Relaxed point defects in MgB9N (R-3m)

Each is one defect in a periodic cell, named by the atoms that it adds and removes. Nearby atoms may have rearranged, and its site needn't be the most stable one. Unless it was free, the lattice is the bulk crystal's, which may come from another functional.

Li in place of one Mg atom (B198LiMg21N22, charge -1), relaxed in r2SCAN:
242
Lattice="-10.9556 3.1626 -6.6623 2.7389 -11.0692 -6.6623 -2.7389 -1.5813 13.3247" pbc="T T T"
B -8.217 -6.882 -11.962
B -4.594 -8.993 -10.714
B -8.216 -5.739 -10.711
B -9.084 -4.226 -10.716
B -5.476 -8.492 -9.267
Li -8.212 -7.895 -9.292
B -9.079 -5.24 -9.269
B -7.354 -5.24 -9.267
B -8.217 -3.722 -9.274
B -5.479 -7.349 -8.014
B -6.365 -5.814 -8.015
B -4.591 -5.814 -8.009
B -8.216 -2.599 -8.011
B -9.102 -1.067 -8.01
N -8.216 -7.906 -7.27
N -2.738 -7.907 -7.323
B -2.738 -9.391 -6.981
B -9.49 -7.171 -6.983
B -6.942 -7.17 -6.984
B -4.025 -7.165 -6.981
B -1.454 -7.164 -6.983
B -5.478 -4.648 -6.982
B -9.67 -2.42 -6.982
B -6.762 -2.422 -6.982
B -1.283 -10.23 -6.333
B 1.286 -10.23 -6.338
B -5.48 -8.002 -6.339
B 0 -8.005 -6.335
B -9.502 -5.488 -6.338
B -6.931 -5.488 -6.34
B -4.023 -5.486 -6.335
B -8.215 -3.261 -6.339
B -9.672 -0.74 -6.334
N -5.477 -9.488 -5.997
N 0 -9.487 -5.992
N -8.217 -4.743 -5.996
N -2.738 -4.743 -5.995
B -2.741 -10.049 -5.309
B -10.076 -6.834 -5.307
B -6.36 -6.834 -5.308
B -4.591 -6.836 -5.306
B -0.886 -6.834 -5.311
B -5.477 -5.302 -5.308
B -9.101 -2.093 -5.31
B -7.33 -2.093 -5.31
B -8.214 -0.56 -5.309
B -10.069 2.65 -5.299
B -8.217 -8.913 -4.052
B -2.735 -8.912 -4.054
B -9.088 -7.403 -4.052
B -7.344 -7.403 -4.05
B -3.606 -7.402 -4.052
B -1.863 -7.406 -4.052
B -5.474 -4.167 -4.053
B -10.087 -2.655 -4.053
B -6.348 -2.658 -4.051
B -8.202 0.572 -4.052
B -4.604 -2.657 -4.05
B -9.078 2.081 -4.048
Mg 0.124 -9.56 -3.9
Mg -5.471 -9.487 -3.912
Mg -2.736 -4.757 -3.909
Mg -8.225 -4.74 -3.911
Mg -5.495 0.01 -3.91
Mg -10.957 0.147 -3.898
Mg 0.019 -6.359 -2.751
Mg -5.477 -6.329 -2.756
Mg -8.241 -1.55 -2.755
Mg -2.738 -1.577 -2.748
B -9.088 -8.41 -2.607
B -7.347 -8.41 -2.606
B -3.608 -8.41 -2.61
B -1.861 -8.415 -2.614
B -8.218 -6.902 -2.606
B -2.734 -6.903 -2.608
B -10.088 -3.663 -2.609
B -6.349 -3.667 -2.609
B -4.605 -3.666 -2.609
B -0.871 -3.667 -2.607
B -5.477 -2.157 -2.607
B -10.958 -2.149 -2.614
B -9.077 1.084 -2.605
B -7.331 1.071 -2.611
B 0.003 -10.512 -1.353
B -6.362 -8.977 -1.35
B -4.59 -8.977 -1.351
B 0.889 -8.977 -1.351
B -8.217 -5.766 -1.35
B -2.738 -5.767 -1.351
B -9.103 -4.232 -1.354
B -7.331 -4.232 -1.352
B -3.623 -4.233 -1.351
B -10.955 -1.021 -1.35
B -10.069 0.515 -1.352
B -10.072 -8.977 -1.35
B -0.884 -8.976 -1.35
B -1.852 -4.232 -1.348
B -5.475 -1.023 -1.349
B -6.357 0.509 -1.35
B -4.588 0.511 -1.346
N -10.956 -6.325 -0.664
N -5.479 -6.326 -0.667
N 0 -6.324 -0.661
N -8.217 -1.581 -0.667
N -2.739 -1.582 -0.66
B -4.021 -10.328 -0.322
B -1.452 -10.327 -0.322
B -10.957 -7.81 -0.317
B -5.478 -7.809 -0.322
B 0 -7.81 -0.319
B -9.671 -5.584 -0.323
B -6.763 -5.584 -0.322
B -4.194 -5.585 -0.324
B -1.284 -5.584 -0.319
B -8.218 -3.063 -0.325
B -2.739 -3.066 -0.319
B -9.503 -0.838 -0.321
B -6.932 -0.84 -0.324
B -4.023 -0.84 -0.317
B -1.452 -0.839 -0.316
B -10.956 1.692 -0.322
B 0.003 -11.165 0.322
B -9.504 -8.649 0.325
B -6.933 -8.647 0.325
B -4.023 -8.648 0.322
B -1.454 -8.647 0.324
B -8.217 -6.424 0.326
B -2.74 -6.424 0.321
B -9.671 -3.903 0.319
B -6.764 -3.904 0.321
B -4.195 -3.906 0.32
B -1.285 -3.904 0.329
B -10.955 -1.679 0.323
B -5.478 -1.68 0.321
B 0 -1.677 0.325
B -9.504 0.841 0.323
B -6.933 0.839 0.321
N -8.217 -7.907 0.668
N -2.74 -7.906 0.663
N -10.955 -3.163 0.661
N -5.479 -3.163 0.661
N -0.001 -3.162 0.671
B -6.36 -10 1.35
B -9.103 -5.252 1.349
B -3.629 -5.258 1.349
B -8.216 -3.72 1.348
B -6.366 -0.513 1.35
B -4.59 -9.999 1.351
B -0.888 -9.998 1.352
B -5.476 -8.466 1.351
B -0.003 -8.465 1.355
B -7.331 -5.253 1.351
B -1.857 -5.257 1.352
B -2.744 -3.725 1.352
B -11.841 -0.514 1.352
B -10.07 -0.514 1.354
B -4.596 -0.514 1.354
B -0.888 -0.512 1.362
B -10.956 1.017 1.354
B -3.612 -10.564 2.612
B -1.869 -10.563 2.612
B -5.481 -7.332 2.608
B -0.003 -7.328 2.61
B -10.086 -5.807 2.611
B -6.351 -5.824 2.607
B -4.607 -5.822 2.613
B -0.872 -5.817 2.608
B -8.215 -2.59 2.611
B -2.754 -2.592 2.61
B -9.087 -1.081 2.609
B -7.344 -1.079 2.613
B -3.622 -1.088 2.611
B -1.877 -1.083 2.617
Mg -10.955 -3.179 2.748
Mg -8.336 -7.976 2.762
Mg -2.741 -7.897 2.753
Mg -5.466 -3.164 2.751
Mg -5.514 -9.483 3.912
Mg 0 -9.482 3.91
Mg -8.231 -4.775 3.91
Mg -2.723 -4.715 3.91
Mg -10.956 -0.001 3.91
Mg -5.441 0.001 3.908
B -6.357 -6.833 4.046
B -3.626 -2.094 4.05
B -1.868 -11.572 4.054
B -2.741 -10.062 4.056
B -4.611 -6.83 4.054
B -0.874 -6.825 4.052
B -5.481 -5.322 4.055
B -9.089 -2.086 4.053
B -7.346 -2.086 4.056
B -1.881 -2.081 4.059
B -8.217 -0.576 4.054
B -2.742 -0.588 4.059
B -0.885 -12.14 5.311
B -2.74 -8.928 5.313
B -3.625 -7.394 5.311
B -1.854 -7.394 5.312
B -5.48 -4.188 5.314
B -6.365 -2.654 5.314
B -4.596 -2.655 5.316
B -10.069 -2.649 5.315
B -0.885 -2.648 5.309
B -8.215 0.559 5.311
N -8.217 -4.744 6
N -2.74 -4.743 5.999
N -10.955 0.001 6
N -5.477 -0.001 5.998
B -1.286 -8.746 6.342
B -2.74 -6.225 6.339
B -6.933 -4.004 6.342
B -4.024 -4.003 6.343
B -1.453 -4 6.34
B -10.956 -1.482 6.344
B -5.478 -1.484 6.342
B -12.242 0.743 6.346
B -9.67 0.742 6.34
B -4.192 -7.065 6.984
B -1.285 -7.065 6.984
B -5.478 -4.843 6.986
B -9.5 -2.323 6.986
B -6.932 -2.323 6.985
B -4.023 -2.323 6.987
B -1.451 -2.321 6.984
B -8.215 -0.098 6.983
N -8.215 -1.581 7.327
N -2.739 -1.581 7.329
B -1.854 -8.414 8.014
B -2.74 -6.881 8.012
B -6.364 -3.674 8.014
B -4.593 -3.674 8.016
B -5.479 -2.141 8.016
B -2.739 -5.751 9.274
B -3.61 -4.241 9.273
B -1.867 -4.243 9.273
B -5.478 -1.005 9.272
Mg -2.733 -1.577 9.414
B -1.868 -5.248 10.719
B -2.739 -3.738 10.717
B -6.35 -0.503 10.717
B -2.739 -2.603 11.974

Li in place of one Mg atom (B198LiMg21N22, atomic moments summing to 0.7 μB), relaxed in r2SCAN:
242
Lattice="-10.9556 3.1626 -6.6623 2.7389 -11.0692 -6.6623 -2.7389 -1.5813 13.3247" pbc="T T T"
B -8.217 -6.88 -11.964
B -4.595 -8.99 -10.714
B -8.217 -5.738 -10.714
B -9.087 -4.226 -10.715
B -5.478 -8.492 -9.268
Li -8.208 -7.887 -9.348
B -9.079 -5.239 -9.27
B -7.355 -5.238 -9.269
B -8.218 -3.722 -9.274
B -5.481 -7.358 -8.013
B -6.373 -5.81 -8.015
B -4.598 -5.817 -8.013
B -8.216 -2.598 -8.012
B -9.102 -1.065 -8.011
N -2.739 -7.907 -7.323
N -8.215 -7.905 -7.201
B -2.738 -9.39 -6.982
B -9.497 -7.167 -6.976
B -6.936 -7.164 -6.978
B -4.022 -7.167 -6.98
B -1.454 -7.165 -6.985
B -5.481 -4.644 -6.983
B -9.671 -2.418 -6.983
B -6.762 -2.42 -6.983
B -1.283 -10.23 -6.336
B 1.286 -10.23 -6.341
B -5.47 -8.008 -6.339
B 0 -8.005 -6.338
B -9.5 -5.48 -6.338
B -6.932 -5.477 -6.34
B -4.024 -5.487 -6.339
B -8.215 -3.258 -6.34
B -9.672 -0.739 -6.336
N -5.477 -9.488 -5.998
N 0.001 -9.487 -5.999
N -8.217 -4.742 -5.995
N -2.742 -4.746 -6.009
B -2.739 -10.048 -5.31
B -10.077 -6.833 -5.298
B -6.359 -6.833 -5.3
B -4.589 -6.839 -5.308
B -0.887 -6.834 -5.313
B -5.477 -5.297 -5.312
B -9.102 -2.092 -5.311
B -7.331 -2.093 -5.31
B -8.215 -0.559 -5.308
B -10.068 2.652 -5.301
B -8.214 -8.915 -4.051
B -2.733 -8.915 -4.055
B -9.09 -7.401 -4.05
B -1.862 -7.406 -4.054
B -5.478 -4.169 -4.052
B -10.086 -2.652 -4.054
B -6.349 -2.659 -4.052
B -4.606 -2.66 -4.053
B -8.203 0.573 -4.053
B -7.341 -7.401 -4.048
B -3.606 -7.406 -4.049
B -9.08 2.083 -4.049
Mg 0.117 -9.559 -3.913
Mg -5.458 -9.495 -3.906
Mg -8.225 -4.722 -3.905
Mg -2.731 -4.749 -3.911
Mg -5.49 0.008 -3.912
Mg -10.958 0.146 -3.912
Mg 0.014 -6.345 -2.752
Mg -8.229 -1.555 -2.757
Mg -5.464 -6.322 -2.743
Mg -2.742 -1.578 -2.746
B -9.088 -8.41 -2.609
B -7.343 -8.409 -2.609
B -3.603 -8.415 -2.608
B -1.853 -8.417 -2.618
B -8.217 -6.899 -2.609
B -2.732 -6.905 -2.606
B -10.087 -3.657 -2.607
B -6.349 -3.666 -2.609
B -4.605 -3.667 -2.61
B -0.87 -3.666 -2.608
B -5.477 -2.157 -2.607
B -10.958 -2.141 -2.619
B -9.078 1.086 -2.607
B -7.333 1.073 -2.612
B 0.004 -10.522 -1.351
B -10.071 -8.976 -1.353
B -6.361 -8.976 -1.353
B -4.588 -8.977 -1.352
B -0.875 -8.98 -1.354
B -8.218 -5.765 -1.353
B -2.737 -5.768 -1.352
B -9.102 -4.23 -1.355
B -7.33 -4.232 -1.352
B -3.624 -4.234 -1.352
B -10.957 -1.013 -1.354
B -5.475 -1.023 -1.351
B -10.063 0.522 -1.352
B -6.358 0.51 -1.351
B 0.898 -8.973 -1.35
B -1.853 -4.233 -1.349
B -4.588 0.511 -1.347
N -10.957 -6.323 -0.657
N -5.478 -6.326 -0.66
N 0.001 -6.324 -0.659
N -8.217 -1.58 -0.665
N -2.738 -1.582 -0.66
B -4.021 -10.329 -0.323
B -1.455 -10.328 -0.322
B -10.957 -7.809 -0.319
B -5.478 -7.808 -0.321
B 0.002 -7.806 -0.319
B -9.672 -5.582 -0.323
B -6.763 -5.583 -0.321
B -4.194 -5.585 -0.321
B -1.283 -5.583 -0.32
B -8.217 -3.062 -0.326
B -2.739 -3.065 -0.32
B -9.499 -0.838 -0.322
B -6.932 -0.84 -0.324
B -4.022 -0.84 -0.318
B -1.453 -0.838 -0.318
B -10.958 1.685 -0.317
B -0.006 -11.171 0.322
B -4.022 -8.651 0.321
B -9.503 -8.648 0.321
B -6.932 -8.647 0.322
B -1.453 -8.647 0.318
B -8.216 -6.423 0.323
B -2.738 -6.424 0.321
B -9.67 -3.901 0.317
B -6.761 -3.904 0.32
B -4.194 -3.906 0.321
B -1.284 -3.904 0.325
B -10.954 -1.678 0.318
B -5.477 -1.681 0.321
B 0.001 -1.676 0.322
B -9.495 0.836 0.323
B -6.929 0.838 0.321
N -8.217 -7.906 0.658
N -2.736 -7.909 0.653
N -10.957 -3.159 0.652
N -5.478 -3.163 0.658
N -0.001 -3.161 0.664
B -0.889 -9.999 1.35
B -9.105 -5.251 1.348
B -8.216 -3.718 1.348
B -11.845 -0.515 1.347
B -6.365 -0.513 1.349
B -6.36 -10 1.351
B -4.59 -9.999 1.35
B -5.474 -8.464 1.35
B -0.001 -8.462 1.354
B -7.332 -5.253 1.35
B -3.627 -5.259 1.351
B -1.855 -5.257 1.352
B -2.743 -3.724 1.351
B -10.068 -0.514 1.35
B -4.595 -0.513 1.353
B -0.887 -0.511 1.36
B -10.956 1.016 1.362
B -3.609 -10.566 2.608
B -1.867 -10.567 2.61
B -5.482 -7.333 2.607
B 0.002 -7.326 2.612
B -10.086 -5.806 2.611
B -6.354 -5.824 2.607
B -4.61 -5.824 2.614
B -0.871 -5.817 2.606
B -8.217 -2.587 2.608
B -2.751 -2.592 2.609
B -9.088 -1.078 2.61
B -7.344 -1.078 2.611
B -3.619 -1.086 2.609
B -1.875 -1.081 2.615
Mg -8.325 -7.969 2.748
Mg -10.956 -3.18 2.747
Mg -5.468 -3.163 2.747
Mg -2.747 -7.895 2.75
Mg -5.498 -9.489 3.91
Mg -0.012 -9.479 3.92
Mg -8.226 -4.762 3.909
Mg -2.731 -4.72 3.905
Mg -10.956 -0.013 3.922
Mg -5.448 -0.006 3.906
B -6.364 -6.837 4.042
B -3.624 -2.093 4.048
B -1.868 -11.572 4.054
B -2.739 -10.063 4.054
B -4.614 -6.833 4.055
B -0.874 -6.819 4.053
B -5.487 -5.323 4.056
B -9.09 -2.085 4.052
B -7.347 -2.086 4.054
B -1.88 -2.079 4.057
B -8.217 -0.576 4.054
B -2.741 -0.588 4.056
B -0.885 -12.139 5.31
B -2.739 -8.928 5.311
B -3.626 -7.395 5.307
B -1.855 -7.393 5.309
B -5.483 -4.187 5.312
B -6.367 -2.653 5.312
B -4.597 -2.654 5.313
B -10.069 -2.647 5.315
B -0.893 -2.641 5.309
B -8.216 0.557 5.311
N -8.218 -4.744 6
N -2.741 -4.742 5.997
N -10.955 0.002 6.006
N -5.476 -0.002 5.999
B -1.286 -8.745 6.343
B -2.742 -6.224 6.337
B -6.935 -4.003 6.341
B -4.025 -4.003 6.34
B -1.456 -4.001 6.338
B -10.956 -1.481 6.345
B -5.479 -1.485 6.341
B -12.242 0.743 6.346
B -9.671 0.743 6.342
B -4.194 -7.066 6.98
B -1.287 -7.064 6.981
B -5.48 -4.843 6.984
B -9.5 -2.322 6.987
B -6.934 -2.323 6.984
B -4.026 -2.325 6.985
B -1.461 -2.327 6.984
B -8.214 -0.099 6.984
N -8.216 -1.581 7.324
N -2.74 -1.582 7.331
B -1.856 -8.413 8.014
B -2.742 -6.879 8.01
B -6.365 -3.675 8.014
B -4.594 -3.676 8.015
B -5.479 -2.142 8.015
B -2.738 -5.748 9.27
B -3.611 -4.24 9.273
B -1.869 -4.238 9.273
B -5.478 -1.007 9.272
Mg -2.749 -1.584 9.421
B -1.867 -5.247 10.717
B -2.74 -3.737 10.717
B -6.349 -0.503 10.716
B -2.739 -2.603 11.974
